Relaxed structures: P-3m1 PtTe2(0001) on P63/mmc MoTe2(0001)

3 cells of PtTe2(0001) on 4 of MoTe2(0001), with [01-10] along [11-20]; the film is strained by +1.3% and +1.3% in the plane and −1.8% along its normal. The learned potential PET-MAD placed the film on the substrate, for up to three pairs of terminations. DFT then relaxed up to 6 Å on each side of the interface, with the rest of the substrate held and the rest of the film rigid, and the same atoms of each slab alone.

The interface (16 Mo, 9 Pt and 50 Te atoms), relaxed in r2SCAN+rVV10:
75
Lattice="7.0916 0 0 -3.5458 6.1415 0 0 0 56" pbc="T T F"
Te 1.768 1.024 7.219
Te 5.314 1.024 7.219
Te -0.005 4.094 7.219
Te 3.541 4.094 7.219
Mo -0.007 2.048 9.009
Mo 3.539 2.048 9.009
Mo -1.78 5.119 9.009
Mo 1.766 5.119 9.009
Te 1.767 1.024 10.803
Te 5.313 1.024 10.803
Te -0.006 4.094 10.803
Te 3.54 4.094 10.803
Te 0 2.047 14.28
Te 3.546 2.047 14.28
Te -1.773 5.118 14.28
Te 1.773 5.118 14.28
Mo 1.773 1.024 16.076
Mo 5.319 1.024 16.076
Mo 0 4.094 16.076
Mo 3.546 4.094 16.076
Te 0 2.047 17.871
Te 3.546 2.047 17.871
Te -1.773 5.118 17.871
Te 1.773 5.118 17.871
Te 1.773 1.024 21.4
Te 5.319 1.024 21.4
Te 0 4.094 21.4
Te 3.546 4.094 21.4
Mo 0 2.047 23.195
Mo 3.546 2.047 23.195
Mo -1.773 5.118 23.195
Mo 1.773 5.118 23.195
Te 1.773 1.024 24.991
Te 5.319 1.024 24.991
Te 0 4.094 24.991
Te 3.546 4.094 24.991
Te -0.004 2.047 28.44
Te 3.527 2.047 28.442
Te -1.776 5.108 28.444
Te 1.769 5.132 28.443
Mo 1.758 1.014 30.237
Mo 5.309 1.044 30.236
Mo 0.007 4.089 30.235
Mo 3.534 4.093 30.233
Te -0.002 2.047 32.04
Te 3.518 2.047 32.03
Te -1.773 5.095 32.016
Te 1.772 5.144 32.017
Te 1.494 0.005 35.629
Te 5.037 2.029 35.619
Te 1.498 4.058 35.627
Pt 2.678 2.032 36.991
Pt -0.87 4.079 36.968
Pt 2.677 6.127 36.973
Te 0.306 2.029 38.292
Te 3.86 4.08 38.3
Te 0.313 6.118 38.299
Te 5.044 2.035 40.827
Te 1.499 4.082 40.827
Te -2.047 6.129 40.827
Pt 2.678 2.036 42.163
Pt -0.868 4.083 42.163
Pt 2.678 6.13 42.163
Te 0.315 2.036 43.499
Te 3.861 4.083 43.499
Te 0.315 6.13 43.499
Te 5.044 2.029 46.104
Te 1.498 4.076 46.104
Te -2.048 6.123 46.104
Pt 2.676 2.026 47.44
Pt -0.869 4.073 47.44
Pt 2.676 6.12 47.44
Te 0.313 2.027 48.793
Te 3.859 4.074 48.793
Te 0.313 6.121 48.793

The strained slab of P-3m1 PtTe2(0001) alone (9 Pt and 18 Te atoms), relaxed in r2SCAN+rVV10:
27
Lattice="7.0916 0 0 -3.5458 6.1415 0 0 0 26.88" pbc="T T F"
Te 5.033 2.029 6.844
Te 1.487 4.077 6.844
Te -2.058 6.124 6.843
Pt 2.67 2.03 8.202
Pt -0.876 4.078 8.202
Pt 2.67 6.125 8.202
Te 0.304 2.027 9.522
Te 3.849 4.074 9.522
Te 0.304 6.121 9.522
Te 5.035 2.032 12.111
Te 1.489 4.08 12.111
Te -2.057 6.127 12.111
Pt 2.668 2.034 13.447
Pt -0.877 4.081 13.447
Pt 2.668 6.128 13.447
Te 0.305 2.033 14.783
Te 3.851 4.08 14.783
Te 0.305 6.128 14.783
Te 5.034 2.026 17.387
Te 1.488 4.074 17.387
Te -2.058 6.121 17.387
Pt 2.667 2.024 18.724
Pt -0.879 4.071 18.724
Pt 2.667 6.118 18.724
Te 0.303 2.025 20.077
Te 3.849 4.072 20.077
Te 0.303 6.119 20.077
